Relaxed structures: Ti3Sn on amorphous HfO2

The learned potential PET-MAD made the oxide and the electrode by melting and quenching. DFT then relaxed the atoms toward forces of 0.1 eV/Å.

A periodic stack of oxide and electrode (Hf42O84Sn15Ti46), relaxed in r2SCAN:
187
Lattice="10.5 0 0 0 10.5 0 0 0 25.8345" pbc="T T T"
Hf 3.996 5.464 0.104
Hf 5.434 10.326 0.335
O 1.253 1.826 0.712
O 7.095 8.902 0.819
Hf 7.002 6.725 0.934
O 0.249 7.37 1.086
O 0.706 4.373 1.384
O 3.469 3.942 1.505
O 5.643 5.36 1.464
O 9.12 0.415 1.582
O 3.271 6.518 1.728
O 4.669 9.134 1.737
Hf 10.479 9.27 1.913
O 1.937 9.39 1.935
O 6.089 0.84 2.021
O 8.612 6.113 2.168
Hf 2.008 2.876 2.343
Hf 0.087 5.895 2.499
O 6.587 7.355 2.895
Hf 3.242 8.256 2.874
Hf 6.877 9.334 2.886
Hf 4.337 5.098 3.059
O 8.934 8.564 3.146
O 3.007 1.344 3.276
Hf 9.201 1.551 3.336
O 0.341 2.828 3.503
Hf 4.997 1.435 3.586
O 1.287 7.155 3.624
O 0.107 10.44 3.62
O 5.408 3.47 3.714
O 2.723 4.191 3.993
O 7.87 0.278 4.118
O 8.136 3.068 4.119
O 4.248 6.772 4.22
Hf 8.149 6.799 4.229
O 5.26 9.972 4.168
O 9.722 5.333 4.307
O 2.585 9.132 4.718
Hf 1.599 0.445 4.956
O 7.326 8.558 5.122
O 6.68 5.704 5.209
O 10.011 1.466 5.384
Hf 9.927 3.584 5.381
Hf 9.191 9.671 5.357
O 5.867 1.638 5.458
Hf 6.625 3.582 5.458
O 9.737 7.666 5.492
Hf 1.292 7.739 5.609
O 2.611 1.841 5.889
Hf 2.788 3.762 6.036
Hf 6.162 10.087 6.016
Hf 4.839 6.496 6.176
O 0.617 9.656 6.161
O 2.721 6.252 6.301
O 4.802 4.334 6.361
O 0.933 4.251 6.46
O 8.338 3.748 6.64
O 5.169 8.404 6.759
O 7.997 10.426 6.88
Ti 2.237 5.719 8.189
Sn 4.815 1.11 8.398
Ti 4.742 4.405 8.476
Ti 8.349 3.806 8.565
Ti 4.738 8.784 8.61
Ti 7.939 0.663 8.723
Sn 1.737 8.355 8.784
Sn 0.501 1.462 8.918
Ti 6.765 6.012 9.561
Ti 3.146 2.803 9.827
Sn 0.365 4.14 9.794
Ti 9.921 6.739 9.864
Sn 7.795 8.596 9.921
Ti 6.425 2.759 10.142
Ti 4.191 6.638 10.096
Ti 2.66 0.109 10.174
Ti 10.352 9.819 10.581
Ti 5.891 0.02 10.735
Ti 8.969 2.122 10.855
Ti 2.518 4.962 11.316
Ti 8.182 4.877 11.413
Ti 1.502 7.516 11.515
Ti 5.359 4.819 11.658
Sn 3.952 8.844 11.873
Ti 1.105 2.134 12.009
Ti 8.162 10.411 12.141
Ti 3.765 1.29 12.444
Ti 0.107 5.238 12.42
Ti 6.561 7.462 12.361
Ti 9.574 7.979 12.49
Ti 6.45 2.264 12.878
Ti 1.339 9.781 12.986
Ti 3.735 6.373 13.337
Ti 8.905 3.234 13.481
Ti 3.548 3.714 13.66
Sn 5.886 10.173 13.651
Ti 9.896 0.757 13.969
Ti 6.215 4.534 14.304
Ti 8.738 6.096 14.28
Ti 1.177 6.876 14.55
Ti 2.085 1.155 14.725
Ti 0.966 4.056 14.711
Ti 8.305 8.95 14.7
Ti 3.452 9.085 14.925
Ti 4.72 1.757 15.223
Sn 5.871 7.17 15.228
Ti 7.621 1.541 15.363
Ti 0.71 9.609 15.806
Ti 3.516 5.562 15.927
Sn 8.68 4.104 16.228
Sn 10.453 1.697 16.698
Sn 5.938 10.077 16.652
Sn 9.605 7.545 16.819
Sn 2.646 3.003 16.889
Sn 5.801 3.782 16.965
Ti 8.624 10.153 17.189
Ti 0.636 5.359 17.269
Sn 2.34 7.79 17.285
Ti 3.277 0.113 17.412
Ti 7.276 6.199 17.584
Ti 5.018 7.706 18.123
O 8.485 10.251 19.145
O 4.414 0.565 19.175
O 0.493 4.967 19.232
Hf 4.63 2.66 19.364
O 7.736 6.52 19.489
O 3.242 4.319 19.627
O 5.127 6.431 19.606
Hf 6.545 0.003 19.731
Hf 1.505 3.24 19.703
O 5.574 8.766 19.676
Hf 10.44 10.272 19.709
O 6.617 2.012 19.778
O 0.143 1.728 20.148
Hf 9.54 5.967 20.245
O 1.906 9.772 20.185
O 10.206 8.138 20.52
O 3.014 2.054 20.583
O 8.782 4.173 20.747
O 5.48 3.929 20.829
Hf 6.525 7.445 20.884
Hf 4.147 5.401 21.016
Hf 3.447 0.215 21.194
Hf 1.637 8.058 21.338
Hf 7.235 3.211 21.37
O 5.406 0.347 21.548
O 7.387 9.32 21.534
O 2.399 6.257 21.574
O 1.136 3.438 21.708
O 10.11 10.427 21.747
O 10.484 5.951 22.109
O 8.173 6.865 22.054
O 3.35 8.84 22.139
Hf 10.24 1.97 22.237
O 8.215 1.701 22.323
O 5.194 6.863 22.295
Hf 9.228 8.672 22.54
O 3.583 4.242 22.679
Hf 1.572 4.908 23.022
Hf 6.694 0.305 23.127
O 2.791 0.996 23.142
O 7.39 4.313 23.126
O 0.789 8.45 23.051
O 5.838 2.252 23.248
O 10 3.734 23.52
Hf 8.972 5.624 23.607
Hf 3.911 2.656 23.832
Hf 4.197 7.936 23.832
O 8.43 9.973 23.876
O 0.2 1.353 24.21
O 5.44 9.542 24.186
O 9.351 7.532 24.301
O 2.763 6.435 24.447
O 2.157 3.524 24.599
O 0.381 5.567 24.747
Hf 6.994 3.39 24.833
O 2.644 8.966 24.91
Hf 0.853 7.633 24.993
Hf 1.986 0.373 25.05
O 5.055 3.837 25.141
O 6.956 1.092 25.178
O 5.279 6.935 25.299
Hf 9.053 0.638 25.418
Hf 0.294 3.419 25.445
O 7.797 5.28 25.392
O 3.864 1.054 25.549
O 8.86 2.677 25.716
O 0.185 9.697 25.669

A periodic stack of oxide and electrode (Hf42O84Sn15Ti46), relaxed in r2SCAN:
187
Lattice="10.5 0 0 0 10.5 0 0 0 25.7534" pbc="T T T"
O 0.331 0.572 0.089
O 4.206 0.794 0.213
O 6.395 8.922 0.227
Hf 7.499 0.031 0.305
O 0.57 5.56 0.384
O 3.73 8.673 0.353
O 6.802 1.973 0.498
Hf 2.308 6.894 0.721
O 9.175 8.802 0.662
O 4.332 3.152 1.447
O 9.668 3.075 1.477
O 6.909 6.982 1.511
O 7.214 4.596 1.635
O 2.198 0.908 1.691
O 4.126 6.371 1.674
Hf 5.307 8.165 1.769
O 8.549 0.685 1.938
O 1.361 8.18 1.894
Hf 0.194 1.336 1.973
Hf 4.267 1.213 2.327
Hf 7.74 2.777 2.33
O 5.801 10.12 2.334
Hf 0.039 4.723 2.359
O 9.407 6.423 2.429
Hf 9.942 8.325 2.391
O 2.027 5.376 2.526
Hf 3.982 4.573 2.798
O 0.9 2.891 3.19
Hf 7.363 6.044 3.239
O 6.155 1.863 3.314
O 0.274 0.032 3.616
O 8.392 8.84 3.625
O 8.596 4.298 3.694
O 5.87 7.692 3.713
O 3.468 0.011 3.775
Hf 7.293 0.116 3.898
O 3.552 2.63 3.868
O 5.656 4.954 3.928
O 8.617 1.716 4.133
O 3.15 7.972 4.173
O 0.42 7.985 4.431
O 0.462 5.053 4.598
Hf 1.89 9.649 4.726
Hf 1.902 6.482 4.787
Hf 1.763 3.244 4.895
O 3.193 4.876 4.935
O 8.387 6.57 5.01
O 5.777 10.213 5.22
Hf 4.816 8.323 5.298
Hf 10.01 1.059 5.413
O 1.788 1.286 5.412
Hf 4.233 1.061 5.494
Hf 9.242 8.364 5.566
Hf 9.044 4.67 5.688
O 8.447 10.235 5.711
O 10.307 2.991 5.962
Hf 5.321 4.773 6
O 3.391 9.717 6.235
O 7.213 4.337 6.271
O 5.253 6.737 6.282
O 0.353 9.76 6.305
O 4.762 2.804 6.36
O 2.168 7.195 6.534
Sn 9.672 6.783 8.067
Ti 4.427 2.331 8.218
Ti 3.528 10.225 8.184
Ti 0.411 9.514 8.31
Ti 1.992 7.303 8.412
Sn 3.506 4.91 8.852
Sn 6.284 0.156 8.967
Sn 1.921 1.583 9.427
Sn 4.633 8.008 9.798
Ti 0.682 4.928 9.917
Sn 6.022 2.89 10.361
Sn 8.409 5.581 10.444
Ti 2.186 9.276 10.422
Ti 0.044 7.609 10.684
Sn 9.844 10.359 10.781
Ti 7.286 8.583 10.926
Ti 10.267 2.638 11.013
Ti 4.365 0.308 11.146
Ti 2.527 6.277 11.116
Ti 2.95 3.508 11.331
Ti 5.39 5.519 11.322
Ti 7.341 0.841 11.732
Ti 1.902 1.013 12.417
Ti 7.909 3.594 12.433
Ti 10.434 5.812 12.647
Ti 4.835 7.774 12.729
Ti 7.638 6.801 12.869
Ti 4.935 2.46 12.985
Sn 1.817 8.322 13.059
Ti 0.901 3.484 13.239
Ti 9.412 9.016 13.286
Ti 9.611 1.402 13.442
Ti 6.711 9.429 13.643
Ti 3.322 5.34 13.655
Ti 6.017 4.97 14.02
Ti 4.047 10.48 14.127
Ti 7.181 1.612 14.324
Ti 1.197 0.044 14.817
Ti 8.856 4.626 14.766
Ti 2.851 2.817 14.997
Ti 10.475 7.322 15.319
Ti 2.886 7.563 15.544
Ti 7.899 7.401 15.554
Ti 5.403 7.538 15.612
Ti 5.44 2.56 15.665
Ti 1.297 5.013 15.682
Ti 9.264 10.189 15.851
Sn 0.013 2.474 16.018
Ti 3.808 5.123 16.45
Sn 6.347 10.133 16.524
Sn 3.337 0.776 16.793
Sn 6.728 5.022 16.825
Ti 7.914 2.296 17.077
Sn 1.177 9.232 17.246
Ti 9.638 5.01 17.44
Ti 1.563 6.481 17.917
Sn 9.338 7.821 18.012
Ti 2.08 3.661 18.095
Ti 3.904 8.581 18.066
Ti 4.7 3 18.164
Ti 6.519 7.477 18.48
O 8.295 1.822 18.911
O 1.188 2.353 19.273
O 5.083 1.471 19.43
O 4.512 7.141 19.446
Hf 6.864 0.354 19.481
O 9.54 4.409 19.648
Hf 7.445 4.54 19.603
O 1.815 5.296 19.598
Hf 2.696 0.898 19.688
O 5.365 4.032 19.795
O 6.296 8.956 19.845
O 3.516 9.548 19.964
O 0.759 0.02 20.139
Hf 3.806 5.317 20.102
Hf 10.059 1.673 20.173
O 6.939 6.293 20.366
O 8.682 0.062 20.777
Hf 0.152 5.629 20.913
O 9.317 7.13 20.953
O 7.26 3.162 21.108
Hf 4.688 8.427 21.107
Hf 10.235 8.984 21.118
O 1.283 7.599 21.224
Hf 5.159 2.499 21.27
O 6.124 0.609 21.439
O 3.238 1.685 21.483
O 0.418 2.024 21.946
O 3.865 4.134 21.883
O 3.816 6.688 21.967
Hf 7.752 6.856 22.247
O 1.22 4.749 22.436
O 9.067 5.013 22.369
O 6.2 8.408 22.558
O 8.663 8.729 22.624
Hf 7.569 10.486 22.688
Hf 2.184 2.935 22.825
O 6.459 5.341 22.895
O 0.378 9.706 22.941
O 3.616 9.058 23.032
O 8.557 1.777 23.053
Hf 7.637 3.601 23.057
Hf 2.113 7.649 23.095
O 5.798 2.659 23.28
O 0.239 6.887 23.553
Hf 4.465 5.275 23.662
Hf 10.454 1.163 23.847
O 2.09 1.08 24.018
O 6.233 0.115 24.215
O 0.491 3.105 24.284
O 3.439 3.517 24.322
Hf 10.328 4.988 24.256
O 8.331 6.945 24.426
Hf 5.167 8.827 24.365
O 2.86 6.317 24.489
Hf 9.779 8.467 24.491
O 8.802 10.382 24.506
O 5.475 6.881 24.718
O 8.459 4.349 24.825
O 1.414 8.539 25.016
Hf 5.045 2.505 25.22
O 5.615 4.454 25.209
Hf 7.068 5.765 25.609
Hf 2.328 10.422 25.647

A periodic stack of oxide and electrode (Hf42O84Sn15Ti46), relaxed in r2SCAN:
187
Lattice="10.5 0 0 0 10.5 0 0 0 25.1598" pbc="T T T"
Hf 2.405 10.126 0.004
O 5.892 1.155 0.106
O 0.602 0.521 0.211
Hf 0.96 4.35 0.389
O 7.427 3.334 0.671
Hf 5.64 9.794 0.935
O 9.341 6.388 1.119
O 9.927 3.356 1.224
O 6.841 5.792 1.185
O 4.415 3.045 1.346
O 1.516 6.233 1.31
O 3.498 0.385 1.62
Hf 9.767 1.018 1.595
O 7.078 8.273 1.591
O 4.091 6.37 1.651
O 1.784 9.013 1.697
Hf 6.241 2.149 1.795
O 9.572 9.428 1.792
O 7.185 0.284 2.033
Hf 8.4 4.62 2.005
O 2.1 3.939 2.127
Hf 0.192 7.729 2.074
O 4.785 8.794 2.528
O 0.993 1.343 2.64
Hf 5.838 6.913 2.628
Hf 3.099 2.253 2.816
O 7.838 2.769 3.087
Hf 2.834 5.571 3.167
Hf 2.993 9.359 3.308
Hf 8.024 9.415 3.325
O 5.074 1.621 3.384
O 9.591 5.097 3.638
O 6.876 5.276 3.591
O 1.978 7.464 3.575
O 9.323 0.56 3.732
O 9.666 7.774 3.895
O 3.912 3.922 4.132
O 7.051 7.83 4.144
O 2.919 0.693 4.221
O 4.557 6.437 4.271
Hf 0.704 0.923 4.598
O 6.961 0.146 4.727
O 1.491 2.846 4.71
Hf 8.295 6.344 4.846
Hf 7.968 1.964 4.908
O 1.643 5.417 4.917
O 1.19 9.47 4.852
O 4.327 9.18 5.114
Hf 4.945 0.652 5.173
Hf 5.818 4.476 5.217
Hf 10.331 4.125 5.397
O 8.18 4.15 5.54
Hf 0.977 7.488 5.454
O 6.133 2.521 5.61
O 9.828 2.107 5.68
Hf 2.775 3.779 6.08
O 9.918 6.182 6.148
O 6.599 6.214 6.169
Hf 4.62 7.434 6.152
O 3.693 1.993 6.275
O 4.273 5.151 6.483
O 2.652 7.498 6.614
O 1.027 4.085 7.055
Sn 8.936 9.295 7.722
Ti 4.535 1.774 7.96
Ti 7.001 6.018 8.079
Ti 9.8 6.666 8.084
Sn 5.991 9.88 8.12
Ti 4.395 5.159 8.479
Ti 2.045 7.517 8.56
Ti 1.165 4.645 8.894
Sn 2.631 10.386 8.961
Sn 6.508 3.355 9.054
Ti 8.168 1.078 9.361
Sn 0.378 1.934 9.636
Ti 5.206 7.512 9.574
Ti 9.037 4.267 9.869
Ti 3.348 3.154 10.092
Ti 10.423 9.312 10.181
Sn 8.075 7.273 10.336
Ti 4.846 0.907 10.514
Ti 3.028 5.924 10.625
Ti 0.324 6.545 10.814
Ti 3.445 8.742 11.196
Ti 7.158 9.861 11.194
Ti 5.43 4.883 11.316
Ti 0.775 3.888 11.698
Ti 9.576 0.801 11.829
Ti 2.15 0.859 11.781
Ti 6.952 2.335 11.771
Sn 8.182 5.012 12.425
Ti 6.048 7.27 12.604
Ti 1.188 8.798 12.627
Ti 4.052 2.713 12.721
Ti 4.97 0.117 12.857
Ti 9.025 8.485 12.932
Ti 3.027 5.308 13.304
Sn 7.681 0.551 13.809
Sn 0.187 5.99 13.81
Sn 3.637 8.023 13.969
Sn 1.532 2.717 14.125
Ti 6.17 3.762 14.204
Ti 9.096 3.032 14.289
Ti 2.724 0.099 14.468
Ti 10.437 0.302 14.459
Ti 6.164 8.816 14.909
Ti 7.849 6.233 14.981
Ti 1.014 8.304 15.196
Ti 5.072 6.039 15.315
Ti 5.521 1.275 15.472
Ti 3.741 3.318 15.978
Sn 8.764 8.836 16.141
Sn 2.379 5.774 16.159
Ti 8.462 1.298 16.462
Ti 0.813 2.358 16.849
Ti 10.32 6.462 16.777
Sn 8.918 4.154 16.905
Ti 6.271 3.48 17.015
Ti 3.917 8.292 17
Ti 0.53 10.21 17.042
Sn 3.24 0.596 17.086
Ti 6.531 7.377 17.22
Ti 6.163 10.099 17.725
O 4.317 4.102 18.14
O 0.383 6.511 18.626
O 1.192 2.899 18.813
O 3.143 7.725 18.766
Ti 8.694 10.175 18.824
O 6.509 6.433 18.935
Hf 4.385 2.298 19.035
O 0.334 9.897 19.032
O 6.474 2.959 19.12
Hf 4.305 6.007 19.167
Hf 0.833 4.729 19.48
Hf 7.404 4.756 19.735
O 6.784 10.329 19.678
Hf 0.612 1.258 19.802
Hf 0.24 8.018 19.84
O 8.831 8.492 19.914
O 2.748 0.729 20.032
O 9.028 1.283 20.024
O 9.372 4.781 20.119
Hf 3.468 9.226 20.083
Hf 6.853 8.158 20.158
O 2.624 5.466 20.277
Hf 7.033 1.643 20.679
O 5.332 4.991 20.702
O 4.858 7.733 20.792
O 4.967 1.764 20.925
O 1.704 8.75 21.04
O 7.609 6.25 21.301
O 0.79 4.321 21.461
O 7.483 3.622 21.605
O 1.129 1.755 21.71
O 10.435 7.033 21.668
O 6.835 8.99 22.041
O 4.086 9.883 21.958
Hf 3.15 1.249 22.057
Hf 9.549 5.141 22.239
Hf 2.362 5.077 22.447
O 3.33 3.332 22.482
Hf 6.246 5.181 22.474
O 9.812 10.256 22.509
O 7.241 1.2 22.629
Hf 5.007 8.364 22.915
Hf 0.494 8.621 22.914
O 3.387 6.872 23.01
O 9.56 3.141 23.205
O 1.73 10.359 23.203
Hf 8.02 9.968 23.399
Hf 0.224 1.486 23.546
O 5.751 3.61 23.705
O 0.657 5.406 23.716
O 5.96 6.705 23.747
O 8.081 5.232 23.757
Hf 7.693 2.788 23.914
O 9.107 8.214 23.94
O 3.621 1.129 24.072
O 1.595 2.763 24.534
Hf 4 3.021 24.526
O 6.571 9.017 24.482
O 3.033 4.894 24.616
O 1.484 8.187 24.57
O 8.785 1.096 24.706
O 4.078 8.761 24.867
Hf 7.697 7.045 24.981
Hf 3.004 6.879 25.125

A periodic stack of oxide and electrode (Hf42O84Sn15Ti46), relaxed in r2SCAN:
187
Lattice="10.5 0 0 0 10.5 0 0 0 25.6544" pbc="T T T"
O 9.409 0.312 0.074
O 8.911 8.285 0.148
O 4.782 0.531 0.241
Hf 5.437 4.485 0.194
Hf 3.055 7.116 0.33
Hf 3.127 1.988 0.401
O 1.15 1.47 0.694
Hf 7.225 7.155 0.702
O 8.816 2.855 1.022
O 8.952 5.918 0.979
O 7.1 10.155 1.112
O 1.305 6.487 1.284
O 2.991 8.97 1.326
Hf 6.999 1.809 1.563
O 5.132 2.886 1.554
O 3.792 5.656 1.616
O 5.398 7.756 1.619
O 6.57 5.398 1.788
O 0.495 9.491 1.788
Hf 4.943 9.796 1.842
O 2.595 3.415 1.897
Hf 9.001 9.542 2.075
O 3.306 0.936 2.282
Hf 8.697 4.482 2.319
O 7.899 7.886 2.649
O 0.123 4.028 2.705
Hf 1.887 5.213 2.732
O 8.548 0.781 2.913
O 5.777 0.827 3.015
O 7.325 3.145 3.021
Hf 2.012 10.082 3.033
Hf 5.141 6.11 3.141
Hf 4.005 2.703 3.323
O 4.21 9.368 3.773
O 0.84 0.982 3.889
O 3.23 6.38 4.015
O 5.249 4.273 4.123
O 8.223 5.384 4.25
O 9.528 9.126 4.209
Hf 0.591 2.844 4.332
O 2.491 3.798 4.341
O 0.676 5.668 4.554
O 5.805 7.24 4.646
Hf 7.796 7.746 4.643
O 1.92 9.104 4.749
Hf 8.635 0.643 4.922
O 3.937 1.574 4.919
O 9.124 2.798 4.906
Hf 5.346 0.235 5.042
Hf 7.016 3.597 4.997
O 7.19 9.628 5.033
O 6.87 1.645 5.424
Hf 3.609 7.982 5.362
Hf 2.121 5.191 5.946
Hf 0.237 8.722 5.914
Hf 9.594 5.039 6.012
O 9.243 7.225 6.108
O 0.68 3.659 6.178
O 1.759 7.319 6.274
O 9.955 0.1 6.388
O 4.637 9.39 6.402
O 7.717 4.402 6.705
O 3.826 6.236 6.751
Sn 4.39 2.327 8.121
Ti 2.388 7.327 8.14
Ti 8.992 7.433 8.23
Ti 4.335 5.263 8.349
Ti 4.679 9.957 8.305
Ti 9.873 10.45 8.348
Ti 7.577 4.872 8.575
Sn 7.326 9.621 8.633
Sn 0.41 5.277 8.709
Sn 2.015 10.22 8.831
Ti 6.057 7.179 9.109
Sn 9.227 2.529 9.556
Ti 6.614 1.393 10.055
Ti 1.634 2.477 10.15
Ti 3.675 8.179 10.139
Ti 0.553 7.769 10.15
Sn 4.587 3.601 10.728
Ti 2.449 5.755 10.651
Sn 8.201 6.765 10.938
Ti 3.848 0.721 10.999
Ti 8.8 9.717 11.112
Ti 5.929 9.082 11.246
Ti 10.364 4.636 11.525
Ti 7.437 3.704 11.715
Sn 1.044 10.14 11.722
Ti 5.3 6.206 11.778
Ti 9.918 2.031 12.274
Ti 3.159 8.225 12.257
Ti 2.369 3.773 12.556
Ti 7.274 0.674 12.726
Ti 0.144 7.283 12.712
Ti 5.084 2.506 13.329
Ti 8.273 5.697 13.508
Ti 2.198 1.383 13.573
Ti 7.785 8.384 13.586
Sn 4.555 10.323 13.633
Ti 2.752 6.099 13.882
Ti 9.596 10.347 13.92
Ti 7.952 2.794 14.186
Ti 5.175 7.665 14.158
Ti 0.229 3.945 14.413
Ti 5.688 5.031 14.547
Ti 2.125 8.936 14.564
Ti 3.03 3.506 15.157
Ti 10.215 7.295 15.2
Ti 6.753 10.486 15.427
Ti 0.79 0.494 15.897
Sn 8.509 4.86 16.103
Ti 3.47 0.985 16.207
Sn 5.88 2.589 16.182
Ti 6.926 7.204 16.189
Ti 4.232 6.287 16.43
Sn 1.542 5.688 16.585
Sn 9.011 9.335 16.639
Ti 8.84 1.708 16.664
Sn 4.554 8.963 16.841
Ti 1.608 8.638 17.292
Sn 1.195 2.718 17.46
Ti 3.859 3.763 17.696
Ti 6.248 5.096 17.888
Ti 5.595 0.782 18.408
O 8.902 1.646 18.624
O 0.779 8.895 19.036
Hf 0.083 0.332 19.058
O 7.754 4.458 19.139
Hf 3.764 6.304 19.346
O 6.068 2.325 19.621
O 3.464 4.113 19.669
O 5.755 5.907 19.688
O 3.904 0.921 19.81
O 1.685 5.96 19.842
O 6.152 9.854 19.905
Hf 8.068 2.739 20.011
Hf 0.099 7.255 20.08
O 8.509 7.624 20.081
O 3.555 8.128 20.07
Hf 1.253 4.06 20.409
O 9.103 10.211 20.416
Hf 7.615 5.851 20.624
O 9.771 5.444 20.747
Hf 4.428 2.641 20.796
Hf 4.284 9.733 20.811
O 9.964 2.879 21.043
O 0.91 0.74 21.066
Hf 7.504 9.055 21.148
O 7.608 1.556 21.657
O 2.542 2.919 21.653
O 0.664 7.892 21.767
O 7.75 4.276 22.006
O 6.861 7.109 22.018
Hf 9.585 0.894 22.054
O 1.174 4.792 22.336
O 4.27 1.091 22.439
O 5.199 3.587 22.435
O 3.675 6.336 22.365
O 5.531 9.123 22.385
O 2.839 9.588 22.396
Hf 2.128 1.164 22.704
Hf 9.706 4.566 22.794
O 8.53 9.709 22.843
Hf 2.214 7.709 22.918
Hf 6.85 2.667 23.228
Hf 2.943 4.499 23.48
O 9.436 6.378 23.508
Hf 5.474 7.067 23.495
O 9.047 2.53 23.57
O 0.344 0.582 23.676
O 6.547 0.73 24.016
Hf 4.656 10.214 23.962
O 1.749 2.761 24.123
O 1.912 6.066 24.427
O 3.871 8.249 24.36
O 2.723 0.354 24.631
O 4.283 5.784 24.738
O 1.119 8.27 24.695
Hf 7.873 9.864 24.715
O 6.671 5.938 24.825
O 6.395 8.486 24.786
O 3.99 3.368 24.885
O 10.329 4.44 24.878
O 6.733 3.107 25.204
Hf 10.362 6.497 25.23
Hf 10.233 2.482 25.258
Hf 0.911 10.108 25.474

A periodic stack of oxide and electrode (Hf42O84Sn15Ti46), relaxed in r2SCAN:
187
Lattice="10.5 0 0 0 10.5 0 0 0 25.8294" pbc="T T T"
Hf 1.154 1.35 0.155
Hf 4.626 10.49 0.15
Hf 2.164 4.463 0.379
O 7.733 5.38 0.581
Hf 7.837 1.062 0.735
O 5.808 1.821 0.708
Hf 10.365 8.6 0.677
O 9.762 1.869 0.802
O 0.025 4.625 0.85
O 1.185 10.139 1.233
O 8.932 9.865 1.381
O 1.447 7.675 1.592
O 1.707 2.624 1.729
O 6.758 7.399 1.832
O 4.014 9.481 1.792
O 5.644 4.553 1.942
O 7.781 2.777 2.117
O 2.206 5.291 2.178
O 9.514 7.439 2.176
O 6.692 10.303 2.189
Hf 9.886 3.1 2.479
Hf 7.348 5.526 2.631
O 4.154 1.379 2.71
Hf 2.262 9.153 2.768
Hf 5.734 2.747 2.861
Hf 0.597 6.224 2.903
Hf 7.976 8.732 2.895
O 9.262 4.926 3.103
Hf 5.209 10.28 3.521
Hf 2.525 2.364 3.557
O 1.633 0.474 3.816
O 9.403 1.837 3.957
O 0.954 3.555 4.032
O 4.178 3.431 4.114
O 1.317 7.835 4.075
O 7.736 6.843 4.179
O 3.796 8.967 4.248
O 6.31 1.429 4.292
O 6.824 4.173 4.338
O 9.185 9.358 4.432
O 6.494 9.105 4.581
Hf 10.441 0.411 5.06
O 0.13 5.88 5.098
Hf 7.786 2.415 5.343
Hf 8.593 5.779 5.609
O 4.814 6.188 5.643
Hf 4.865 4.244 5.891
Hf 4.481 8.084 5.94
O 9.142 3.849 5.955
O 8.525 0.694 6.102
Hf 0.765 3.94 6.098
Hf 0.768 7.664 6.053
Hf 7.827 9.286 6.15
O 0.654 1.907 6.257
O 2.829 3.924 6.268
O 9.098 7.668 6.537
O 0.712 9.659 6.457
O 6.366 2.921 6.677
O 2.662 7.826 6.674
O 6.169 8.453 7.085
Sn 4.005 0.581 7.334
Ti 1.378 1.351 8.014
Ti 2.97 3.397 8.213
Ti 2.014 9.151 8.206
Sn 7.379 5.324 8.275
Ti 5.726 2.527 8.477
Sn 1.078 5.87 8.453
Ti 9.111 7.917 8.644
Ti 5.733 9.231 8.801
Sn 8.117 0.242 8.912
Ti 4.674 5.165 9.263
Sn 0.167 3.263 9.714
Ti 3.326 0.259 10.125
Ti 0.194 10.473 10.071
Ti 0.654 7.907 10.27
Ti 9.379 5.762 10.416
Sn 3.611 7.801 10.423
Sn 6.776 7.098 10.54
Ti 4.023 3.149 10.847
Ti 6.895 4.034 10.775
Sn 5.982 0.902 11.026
Ti 2.053 5.258 11.089
Ti 8.728 1.787 11.445
Ti 8.465 9.208 11.351
Ti 1.567 1.826 11.714
Ti 4.835 5.616 12.111
Ti 1.921 9.544 12.172
Ti 10.26 4.068 12.546
Ti 5.261 8.854 12.657
Ti 7.75 5.638 12.846
Sn 10.432 7.054 12.78
Ti 3.867 1.087 13.044
Ti 3.117 3.688 13.176
Ti 9.935 0.014 13.253
Ti 5.998 3.435 13.427
Ti 2.912 7.221 13.365
Ti 7.261 0.4 13.5
Ti 8.145 8.415 14.097
Ti 8.718 2.55 14.308
Ti 1.259 1.651 14.621
Ti 3.028 9.72 14.571
Ti 1.514 5.128 14.74
Ti 5.9 6.827 14.692
Ti 9.385 5.585 14.93
Ti 4.422 5.205 14.998
Ti 0.604 8.301 15.184
Ti 3.622 2.777 15.563
Sn 5.748 9.479 15.663
Ti 9.011 0.125 15.801
Sn 6.402 1.869 15.89
Ti 7.176 4.612 16.021
Ti 3.243 7.7 16.166
Sn 10.253 3.432 16.524
Sn 8.105 7.495 16.812
Sn 1.441 10.265 16.926
Ti 0.276 6.231 17.139
Sn 2.908 5.105 17.393
Ti 4.086 0.656 17.561
Ti 5.467 6.28 17.565
Ti 2.167 2.501 17.909
O 6.718 4.815 17.942
Ti 5.14 3.356 18.032
O 0.388 6.386 19.06
O 5.067 7.287 19.196
O 4.176 0.003 19.38
O 6.699 2.422 19.417
O 9.194 4.138 19.588
Hf 0.55 4.474 19.801
O 7.259 10.07 19.835
O 1.724 2.53 19.884
Hf 7.284 4.285 19.896
O 5.119 4.391 19.934
Hf 2.139 0.279 20.024
Hf 6.869 8.069 19.963
O 0.192 10.188 19.958
O 8.907 8.222 20.241
Hf 5.745 0.977 20.304
Hf 0.379 8.008 20.263
O 2.386 8.666 20.268
Hf 3.51 3.567 20.599
O 2.507 5.493 20.772
Hf 3.872 7.38 20.838
O 7.031 6.209 20.938
Hf 8.926 10.202 21.154
O 5.372 8.687 21.369
O 4.518 2.045 21.561
O 0.491 4.03 21.793
O 0.196 6.638 21.754
O 7.385 3.802 21.925
O 7.038 0.744 22.009
O 9.538 1.437 22.03
O 2.099 0.674 22.093
O 0.173 9.076 22.2
O 4.514 6.07 22.409
O 2.72 3.51 22.649
Hf 6.438 5.449 22.723
Hf 1.645 5.493 22.748
O 2.602 7.621 22.684
O 8.212 8.946 22.66
Hf 0.739 2.305 22.881
Hf 7.92 2.256 23.214
Hf 9.69 7.584 23.378
Hf 1.805 9.555 23.419
Hf 6.522 9.749 23.493
O 5.599 3.641 23.701
O 6.027 7.726 23.736
Hf 4.014 2.398 23.794
O 9.627 3.14 23.81
O 5.109 0.664 23.92
O 7.985 5.961 23.887
O 0.061 5.776 24.082
O 0.634 0.56 24.221
Hf 4.024 7.147 24.153
O 7.818 0.629 24.546
O 0.649 8.389 24.606
O 2.613 5.772 24.676
O 3.511 9.037 24.683
O 1.42 3.063 24.784
O 7.656 3.168 25.127
Hf 9.239 4.641 25.105
O 5.386 5.924 25.234
O 3.099 1.11 25.312
O 8.831 7.879 25.284
Hf 6.964 7.268 25.613
O 6.261 9.326 25.56
O 3.921 3.56 25.656
Hf 5.916 4.009 25.806
